Relaxed surfaces of CaPbSi4Al4O16 (P-3)

Miller indices refer to the conventional cell with roughly a = 5.2 Å, c = 15.0 Å. A slab's termination, or an adsorbate's site, needn't be the most stable one. Unless it was free, the lattice is the bulk crystal's, which may come from another functional.

A (01-12) slab (12 Al, 3 Ca, 48 O, 3 Pb and 12 Si atoms), relaxed in r2SCAN+rVV10:
78
Lattice="5.1534 0 0 0 17.4057 0 0 0 25.9026" pbc="T T F"
O 1.677 3.646 7.566
O 1.031 12.796 7.833
O 5.094 0.994 8.106
O 2.618 10.018 8.152
Al 0.479 2.59 8.314
Al 2.17 11.617 8.492
O 4.262 3.614 8.704
O 3.29 7.485 8.689
O 4.303 15.916 8.716
Si 2.661 3.687 8.852
O 3.548 12.642 8.936
Pb 0.026 6.397 9.006
Si 0.001 12.714 9.091
Si 4.966 17.249 9.241
Si 2.691 8.834 9.26
Ca 2.428 14.987 9.266
O 1.94 2.342 9.579
O 0.669 11.289 9.695
O 2.311 4.98 9.757
O 1.175 8.587 9.917
O 1.353 17.017 9.871
O 0.478 13.873 10.101
O 4.104 0.465 10.539
Al 2.399 0.886 10.498
O 3.593 9.422 10.529
Al 0.136 9.839 10.585
O 4.359 6.062 11.324
Al 2.765 5.28 11.394
O 3.361 14.805 11.52
Al 4.995 14.164 11.687
O 1.684 6.467 12.146
O 2.004 1.208 12.193
O 2.754 3.776 12.199
O 0.415 10.063 12.311
O 0.915 15.357 12.432
O 4.994 12.642 12.459
Si 0.167 6.131 12.649
Si 2.451 14.977 12.867
Ca 0 0 12.951
Si 2.702 2.428 13.036
Pb 2.577 8.703 12.951
Si 4.986 11.275 13.253
O 0.159 4.764 13.444
O 4.239 2.049 13.47
O 4.738 7.343 13.591
O 2.399 13.63 13.704
O 3.149 16.198 13.709
O 3.469 10.938 13.757
Al 0.159 3.241 14.216
O 1.792 2.601 14.383
Al 2.389 12.126 14.509
O 0.794 11.343 14.579
Al 5.017 7.567 15.318
O 1.561 7.984 15.374
Al 2.754 16.52 15.405
O 1.05 16.94 15.364
O 4.675 3.532 15.802
O 3.8 0.389 16.032
O 3.978 8.819 15.986
O 2.843 12.426 16.145
O 4.484 6.117 16.208
O 3.214 15.064 16.323
Ca 2.726 2.418 16.636
Si 2.462 8.571 16.643
Si 0.188 0.156 16.662
Si 5.152 4.692 16.811
Pb 5.127 11.009 16.897
O 1.606 4.764 16.967
Si 2.492 13.719 17.05
O 0.85 1.49 17.187
O 1.864 9.92 17.214
O 0.892 13.792 17.199
Al 2.983 5.788 17.41
Al 4.674 14.815 17.589
O 2.535 7.388 17.751
O 0.06 16.411 17.797
O 4.122 4.609 18.069
O 3.476 13.76 18.337

A (0001) slab (8 Al, 2 Ca, 32 O, 2 Pb and 8 Si atoms), relaxed in r2SCAN+rVV10:
52
Lattice="5.1534 0 0 0 8.9259 0 0 0 29.9628" pbc="T T F"
Pb 5.096 8.889 7.971
O 3.663 2.644 9.012
O 3.731 6.488 8.98
O 3.102 0.02 9.112
O 0.914 1.704 9.125
O 0.548 4.364 9.092
O 1.137 7.23 9.098
Si 5.103 2.987 9.642
Al 0.062 5.901 9.69
Si 2.661 7.451 9.679
Al 2.555 1.583 9.773
O 5.102 2.93 11.238
O 2.631 7.431 11.254
O 0.025 5.967 11.401
O 2.537 1.491 11.463
Al 5.139 2.966 12.937
Si 2.561 1.493 13.046
Si 0.017 5.946 12.984
Al 2.595 7.438 12.959
O 3.155 0.066 13.607
O 1.032 1.693 13.612
O 3.508 2.713 13.603
O 0.593 4.516 13.557
O 3.65 6.156 13.577
O 0.959 7.159 13.578
Ca 2.571 4.476 14.969
Ca 0.005 8.913 14.993
O 4.222 1.75 16.36
O 1.545 2.77 16.351
O 4.575 4.397 16.356
O 1.617 6.23 16.385
O 4.08 7.233 16.386
O 1.984 8.872 16.406
Si 0.016 2.97 16.917
Al 2.591 1.497 17.026
Al 5.135 5.951 17.004
Si 2.559 7.443 16.979
O 0.04 2.972 18.5
O 2.552 7.421 18.562
O 2.628 1.533 18.725
O 5.099 5.958 18.709
Al 0.022 2.88 20.19
Si 2.627 1.476 20.321
Si 5.069 5.938 20.284
Al 2.514 7.488 20.273
O 1.663 2.759 20.838
O 2.029 0.099 20.871
O 4.628 4.443 20.851
O 1.44 6.159 20.864
O 4.067 1.819 20.951
O 3.999 6.901 20.983
Pb 2.634 4.5 21.992

A (2-1-12) slab (20 Al, 5 Ca, 80 O, 5 Pb and 20 Si atoms), relaxed in r2SCAN+rVV10 with the first 50 atoms held:
130
Lattice="8.9259 0 0 0 15.8065 0 0 0 28.2345" pbc="T T F"
O 0.061 11.781 11.779
O 2.706 11.663 12.12
O 6.158 11.629 12.22
Si 7.438 15.142 12.321
Al 1.488 15.21 12.345
Si 2.975 7.414 12.382
Al 5.951 7.487 12.407
O 6.229 3.425 12.588
O 2.644 3.395 12.676
O 4.409 6.688 12.668
O 7.438 0.832 12.837
O 1.488 1.013 12.9
O 2.975 8.913 12.899
O 5.951 9.094 12.961
O 0.054 3.238 13.131
O 1.819 6.531 13.123
O 7.16 6.501 13.211
Al 7.438 2.439 13.392
Si 1.488 2.512 13.417
Al 2.975 10.523 13.454
Si 5.951 10.59 13.477
O 7.23 14.104 13.579
O 1.757 14.069 13.679
O 4.402 13.952 14.019
Pb 4.463 4.543 14.117
Ca 0 12.446 14.117
O 4.524 10.941 14.215
O 7.169 10.823 14.556
O 1.696 10.789 14.656
Al 1.488 6.647 14.843
Si 7.438 6.574 14.818
Si 2.975 14.302 14.757
Al 5.951 14.37 14.781
O 1.766 2.585 15.024
O 7.107 2.555 15.112
O 8.872 5.848 15.104
O 5.951 0.173 15.336
O 7.438 8.073 15.335
O 2.975 15.799 15.273
O 1.488 8.254 15.397
O 4.517 2.398 15.567
O 2.697 5.661 15.646
O 6.282 5.691 15.559
Al 2.975 1.599 15.827
Si 5.951 1.672 15.853
Al 7.438 9.683 15.89
Si 1.488 9.75 15.913
O 2.767 13.264 16.015
O 6.22 13.229 16.115
O 8.865 13.112 16.455
O 2.607 11.808 7.925
O 6.211 11.982 7.859
O 6.615 8.731 8.213
O 2.267 8.951 8.197
Al 6 10.354 8.543
Si 2.862 10.382 8.638
O 6.656 14.803 8.614
O 2.172 14.968 8.728
Al 2.869 13.297 8.845
Si 6.104 13.255 8.863
O 4.373 10.286 9.136
O 4.379 0.386 9.3
O 4.55 13.32 9.426
Ca 8.89 14.383 9.374
Pb 3.87 5.637 9.549
Al 1.547 8.473 9.74
Si 7.255 8.461 9.687
Si 2.91 0.2 9.841
Al 5.969 0.241 9.847
O 8.815 8.04 9.803
O 7.233 12.851 9.991
O 7.133 10.129 10.063
O 1.776 10.313 10.105
O 1.632 12.896 10.068
O 2.242 1.626 10.17
O 2.095 4.569 10.161
O 6.54 1.803 10.318
O 7.069 4.424 10.307
O 4.534 3.57 10.566
O 6.373 7.578 10.694
O 2.611 7.486 10.753
Al 2.819 3.148 10.884
Si 6.135 3.276 10.908
Al 7.416 11.516 11.049
Si 1.511 11.647 11.052
O 2.854 15.07 11.228
O 6.183 14.978 11.29
Pb 8.82 5.243 11.446
O 8.867 14.791 11.594
Ca 4.49 13.407 11.792
Ca 4.436 11.485 16.442
O 0.059 10.101 16.64
Pb 0.106 3.842 16.788
O 2.743 9.914 16.944
O 6.072 9.822 17.007
Si 7.415 13.245 17.182
Al 1.51 13.376 17.185
Si 2.791 5.81 17.326
Al 6.107 5.938 17.35
O 2.553 1.508 17.54
O 6.315 1.599 17.482
O 4.392 5.516 17.669
O 1.857 4.662 17.927
O 2.386 7.283 17.916
O 6.831 4.516 18.074
O 6.684 7.46 18.065
O 7.15 14.579 18.129
O 1.693 12.042 18.243
O 7.294 11.996 18.166
O 1.793 14.763 18.171
O 0.111 1.045 18.431
Al 2.957 8.845 18.388
Si 6.016 8.886 18.393
Si 1.671 0.625 18.547
Al 7.379 0.613 18.494
Pb 5.056 3.449 18.686
O 4.376 11.573 18.808
O 4.547 8.7 18.935
Ca 0.036 10.509 18.86
O 4.553 14.607 19.098
Si 2.822 11.637 19.371
Al 6.057 11.595 19.389
O 6.754 9.924 19.506
O 2.27 10.089 19.62
Si 6.064 14.51 19.596
Al 2.926 14.538 19.692
O 6.659 0.135 20.037
O 2.311 0.355 20.022
O 6.319 13.085 20.309
O 2.715 12.91 20.376

A (10-10) slab (12 Al, 3 Ca, 48 O, 3 Pb and 12 Si atoms), relaxed in r2SCAN+rVV10 with the first 32 atoms held:
78
Lattice="5.1534 0 0 0 14.9428 0 0 0 28.4013" pbc="T T F"
Ca 0 0 12.027
O 2.07 5.916 11.973
Pb 0 7.471 12.027
O 3.16 13.551 11.965
O 1.993 1.391 12.088
O 3.084 9.027 12.08
Si 2.577 1.963 13.514
O 2.577 3.546 13.514
Al 2.577 5.245 13.514
Si 2.577 9.62 13.514
O 2.577 11.205 13.514
Al 2.577 12.908 13.514
O 4.104 1.391 13.722
O 4.165 5.916 13.846
O 1.081 9.027 13.792
O 0.944 13.551 13.783
O 1.633 1.391 14.733
O 1.495 5.916 14.724
O 3.565 9.027 14.67
O 3.626 13.551 14.794
Al 0 2.035 15.002
O 0 3.737 15.002
Si 0 5.323 15.002
Al 0 9.697 15.002
O 0 11.397 15.002
Si 0 12.98 15.002
O 4.646 5.916 16.436
O 0.584 13.551 16.428
Ca 2.577 0 16.489
Pb 2.577 7.471 16.489
O 0.507 9.027 16.543
O 4.57 1.391 16.551
Pb 3.729 7.599 6.985
O 4.483 5.767 7.505
O 0.6 8.613 7.483
O 4.815 1.058 7.723
Ca 2.877 0.249 7.943
O 0.124 11.121 8.375
Si 0.239 9.506 8.732
Si 0.095 1.9 9.028
O 0.077 3.476 8.98
Al 0.029 5.236 8.968
O 3.926 8.981 9.298
O 3.501 13.478 9.345
O 1.616 1.333 9.407
O 1.591 5.918 9.404
Al 4.786 12.197 9.568
O 1.176 9.475 10.087
O 4.256 1.365 10.288
O 4.153 5.877 10.343
Si 2.606 5.363 10.507
Al 2.841 9.636 10.453
O 3.355 11.394 10.517
O 0.987 12.958 10.463
Al 2.664 2.097 10.606
O 2.637 3.766 10.578
Si 2.601 12.876 10.592
O 0.569 3.495 17.767
Si 0.151 1.861 17.945
Al 4.616 4.966 17.961
Si 0.116 9.754 17.988
O 0.749 11.285 17.968
Al 0.026 12.955 17.993
O 1.615 1.191 18.137
O 3.482 13.44 18.114
O 2.937 4.784 18.219
O 3.66 9.791 18.158
Si 1.652 4.192 19.002
Al 2.283 10.567 19.017
O 4.274 1.785 19.12
O 1.148 9.189 19.097
O 0.592 5.399 19.227
O 0.984 13.638 19.189
Si 2.54 13.447 19.538
Al 2.662 1.418 19.635
O 1.973 3.021 20.031
O 2.764 11.889 20.016
O 2.883 14.785 20.37

A (10-12) slab (12 Al, 3 Ca, 48 O, 3 Pb and 12 Si atoms), relaxed in r2SCAN+rVV10 with the first 26 atoms held:
78
Lattice="5.1534 0 0 0 17.4057 0 0 0 26.0076" pbc="T T F"
O 1.527 15.442 11.341
O 1.081 6.844 11.486
Si 0 16.04 11.456
Si 2.577 7.496 11.551
O 4.646 2.818 12.16
O 3.565 6.394 12.24
O 3.16 11.665 12.238
O 4.21 14.924 12.209
O 0 17.399 12.268
O 2.577 8.857 12.364
Al 2.577 15.338 12.77
Al 0 6.799 12.868
Pb 2.577 4.126 13.004
Ca 0 12.828 13.004
Al 0 1.452 13.139
Al 2.577 10.319 13.237
O 2.577 16.8 13.643
O 0 8.258 13.74
O 1.588 1.857 13.768
O 0.507 5.433 13.847
O 0.944 10.733 13.798
O 1.993 13.991 13.77
Si 2.577 0.755 14.456
O 4.072 1.407 14.522
Si 0 9.617 14.551
O 3.626 10.215 14.666
O 4.211 0.35 7.671
O 3.523 9.314 7.741
O 2.625 2.668 8.024
O 5.115 11.627 8.075
Si 3.158 1.26 8.482
O 1.794 5.459 8.509
Si 4.599 10.213 8.53
O 0.89 14.38 8.562
Al 0.212 0.16 8.971
O 1.942 0.278 8.994
O 0.674 9.275 9.049
Al 2.375 4.004 9.13
Pb 0.018 6.443 9.099
Al 2.394 9.139 9.07
Al 0.275 12.947 9.184
Ca 2.729 15.155 9.211
O 4.423 1.636 9.722
O 3.359 10.554 9.815
O 3.943 4.205 10.003
O 2.938 7.803 10.016
O 3.814 13.112 10.044
O 4.622 16.343 9.968
O 1.318 3.326 10.415
O 1.292 12.24 10.528
Si 4.897 3.027 10.56
Si 2.874 11.937 10.644
Si 0.257 5.224 15.447
Si 2.28 13.72 15.363
O 3.862 13.417 15.48
O 3.835 4.925 15.592
O 2.215 0.448 15.992
O 1.211 4.046 16.005
O 0.531 9.313 16.04
O 1.339 12.545 15.963
O 1.795 15.103 16.192
O 0.731 6.615 16.285
Ca 2.424 10.502 16.797
Al 4.878 12.709 16.823
Pb 5.136 1.808 16.909
Al 2.778 4.247 16.878
Al 2.759 16.518 16.938
O 3.212 7.973 17.013
Al 4.942 8.091 17.036
O 4.479 16.381 16.958
O 4.263 11.277 17.446
O 3.36 2.792 17.498
Si 1.996 6.991 17.526
Si 0.554 15.444 17.478
O 0.038 14.03 17.932
O 2.528 5.583 17.984
O 0.942 7.901 18.337
O 1.63 16.343 18.267

A (2-1-11) slab (20 Al, 5 Ca, 80 O, 5 Pb and 20 Si atoms), relaxed in r2SCAN+rVV10 with the first 46 atoms held:
130
Lattice="8.9259 0 0 4.463 15.1633 0 0 0 27.351" pbc="T T F"
O 4.517 5.04 11.459
O 2.975 2.619 11.556
O 5.951 2.807 11.589
O 11.632 12.756 11.647
Al 2.975 4.293 11.845
O 6.158 12.738 11.752
Si 5.951 4.37 11.858
Pb 8.926 6.487 12.223
Si 2.975 8.604 12.588
Al 5.951 8.681 12.602
O 2.767 0.236 12.695
O 6.22 0.218 12.799
O 11.901 10.167 12.858
O 5.951 10.355 12.89
O 4.409 7.934 12.987
Al 11.901 11.845 13.147
O 8.865 0.157 13.154
Si 5.951 11.915 13.159
O 6.229 4.7 13.433
O 2.644 4.684 13.524
O 10.745 7.852 13.462
Ca 8.926 13.85 13.493
O 7.16 7.836 13.553
Si 7.438 0.621 13.827
Al 1.488 0.692 13.839
O 4.524 12.379 13.832
O 8.979 4.603 13.999
O 7.438 2.181 14.096
O 1.488 2.369 14.128
O 7.169 12.318 14.186
O 10.621 12.3 14.291
Si 1.488 3.932 14.397
Al 7.438 3.856 14.384
Pb 4.463 6.049 14.763
Si 7.438 8.166 15.128
Al 10.414 8.243 15.141
O 11.693 14.961 15.234
O 6.22 14.943 15.339
O 7.438 9.729 15.397
O 10.414 9.917 15.43
O 8.872 7.496 15.526
Al 7.438 11.407 15.686
Si 10.414 11.477 15.699
O 8.865 14.882 15.694
O 1.766 4.262 15.972
O 6.282 7.414 16.001
O 11.576 12.095 7.521
O 6.259 12.277 7.451
O 2.21 0.005 7.719
O 6.643 0.142 7.799
O 8.848 1.436 8.116
O 11.23 9.328 8.182
Si 6.133 13.691 8.234
Al 11.789 13.698 8.204
O 6.653 9.115 8.293
Al 6.032 10.769 8.345
O 5.996 5.431 8.445
Si 11.831 10.797 8.437
Ca 8.903 14.954 8.523
O 2.511 5.674 8.583
Si 7.383 1.374 8.685
Al 1.514 1.473 8.662
O 6.655 2.776 8.819
O 4.566 13.817 8.776
O 2.118 3.058 8.885
O 8.908 4.661 8.863
O 4.415 10.763 8.948
Pb 4.428 6.657 9.074
Al 7.215 4.474 9.166
Si 1.544 4.573 9.234
O 7.279 13.497 9.42
O 10.474 13.482 9.444
Al 10.527 9.022 9.761
Si 7.31 9.099 9.776
O 7.145 10.797 9.901
O 10.792 10.946 9.904
O 8.856 8.678 9.968
O 7.339 0.692 10.237
O 1.724 0.696 10.304
Si 10.447 12.394 10.613
O 4.413 0.584 10.667
Al 7.45 12.318 10.651
O 1.612 4.892 10.925
O 7.177 4.987 10.991
O 6.467 8.406 10.96
Ca 4.511 14.397 11.015
O 2.537 8.337 11.051
Si 2.965 1.086 11.276
Al 5.992 1.161 11.264
O 9.031 12.423 11.433
Ca 4.424 13.283 15.89
O 6.911 4.081 16.077
O 2.752 7.631 16.197
Al 5.968 0.104 16.343
Si 2.948 0.006 16.376
O 8.982 11.935 16.374
O 11.645 11.815 16.727
O 6.086 11.764 16.78
O 2.632 1.503 17.078
O 6.182 1.658 17.119
Al 2.79 3.411 17.122
O 4.483 3.821 17.09
Si 6.032 3.335 17.175
Pb 8.993 5.889 17.507
O 7.315 14.139 17.595
O 10.612 14.171 17.646
Al 6.096 8.012 17.714
Si 2.795 7.905 17.824
O 8.945 1.743 18.044
O 4.407 7.629 18.221
O 6.675 9.61 18.207
O 11.287 9.418 18.257
Al 11.873 11.046 18.337
Si 6.016 11.081 18.296
O 4.365 13.807 18.257
Si 1.544 1.668 18.525
O 10.785 6.783 18.504
Ca 8.96 12.74 18.458
Al 7.328 1.694 18.646
O 6.898 6.72 18.62
O 2.121 3.163 18.741
O 6.645 3.37 18.71
Al 6.048 13.916 18.821
Si 11.745 13.955 18.814
O 4.549 10.984 18.867
O 6.749 12.289 19.227
O 11.199 12.481 19.339
Pb 5.182 5.734 19.438
O 1.783 0.393 19.478
O 7.161 0.22 19.602
